Relaxed crystal structures

Bi2SnO5 (Pnma), relaxed in r2SCAN+rVV10:
{"group": "Pnma", "cell": {"a": 7.855, "b": 3.822, "c": 15.918}, "sites": [["Bi", "4c", 0.1244, 0.25, 0.081], ["Bi", "4c", 0.1667, 0.25, 0.7452], ["Sn", "4c", 0.1012, 0.25, 0.4267], ["O", "4c", 0.2374, 0.25, 0.3176], ["O", "4c", 0.3183, 0.25, 0.4975], ["O", "4c", 0.3777, 0.25, 0.1433], ["O", "4c", 0.4079, 0.25, 0.6725], ["O", "4c", 0.432, 0.25, 0.9585]]}

SnSb2O5 (Pnma), relaxed in r2SCAN+rVV10:
{"group": "Pnma", "cell": {"a": 8.893, "b": 3.712, "c": 14.788}, "sites": [["Sb", "4c", 0.1557, 0.25, 0.0494], ["Sb", "4c", 0.236, 0.25, 0.7356], ["Sn", "4c", 0.0632, 0.25, 0.4131], ["O", "4c", 0.1522, 0.25, 0.288], ["O", "4c", 0.2609, 0.25, 0.4825], ["O", "4c", 0.3376, 0.25, 0.1344], ["O", "4c", 0.3887, 0.25, 0.644], ["O", "4c", 0.457, 0.25, 0.9481]]}

Bi2GeO5 (Pnma), relaxed in r2SCAN+rVV10:
{"group": "Pnma", "cell": {"a": 8.484, "b": 3.661, "c": 14.344}, "sites": [["Bi", "4c", 0.1487, 0.25, 0.053], ["Bi", "4c", 0.2181, 0.25, 0.7512], ["Ge", "4c", 0.0599, 0.25, 0.4226], ["O", "4c", 0.1462, 0.25, 0.3046], ["O", "4c", 0.2575, 0.25, 0.4756], ["O", "4c", 0.3565, 0.25, 0.1371], ["O", "4c", 0.3996, 0.25, 0.653], ["O", "4c", 0.4571, 0.25, 0.9496]]}

GeSb2O5 (Pnma), relaxed in r2SCAN+rVV10:
{"group": "Pnma", "cell": {"a": 8.724, "b": 3.539, "c": 13.914}, "sites": [["Sb", "4c", 0.1575, 0.25, 0.0431], ["Sb", "4c", 0.2373, 0.25, 0.7454], ["Ge", "4c", 0.0521, 0.25, 0.4168], ["O", "4c", 0.1316, 0.25, 0.2945], ["O", "4c", 0.2448, 0.25, 0.4736], ["O", "4c", 0.3449, 0.25, 0.1339], ["O", "4c", 0.387, 0.25, 0.6429], ["O", "4c", 0.4619, 0.25, 0.9453]]}

PbBi2O5 (Pnma), relaxed in r2SCAN+rVV10:
{"group": "Pnma", "cell": {"a": 7.993, "b": 3.819, "c": 16.494}, "sites": [["Bi", "4c", 0.1423, 0.25, 0.0747], ["Bi", "4c", 0.1489, 0.25, 0.7385], ["Pb", "4c", 0.1276, 0.25, 0.4199], ["O", "4c", 0.2569, 0.25, 0.3068], ["O", "4c", 0.36, 0.25, 0.4853], ["O", "4c", 0.401, 0.25, 0.1467], ["O", "4c", 0.3718, 0.25, 0.6659], ["O", "4c", 0.3926, 0.25, 0.9749]]}

GeAs2O5 (Pnma), relaxed in r2SCAN+rVV10:
{"group": "Pnma", "cell": {"a": 8.323, "b": 3.454, "c": 13.896}, "sites": [["As", "4c", 0.165, 0.25, 0.0369], ["As", "4c", 0.2846, 0.25, 0.7317], ["Ge", "4c", 0.0505, 0.25, 0.4143], ["O", "4c", 0.1138, 0.25, 0.2891], ["O", "4c", 0.2561, 0.25, 0.4715], ["O", "4c", 0.3273, 0.25, 0.1222], ["O", "4c", 0.4194, 0.25, 0.6407], ["O", "4c", 0.4601, 0.25, 0.9441]]}
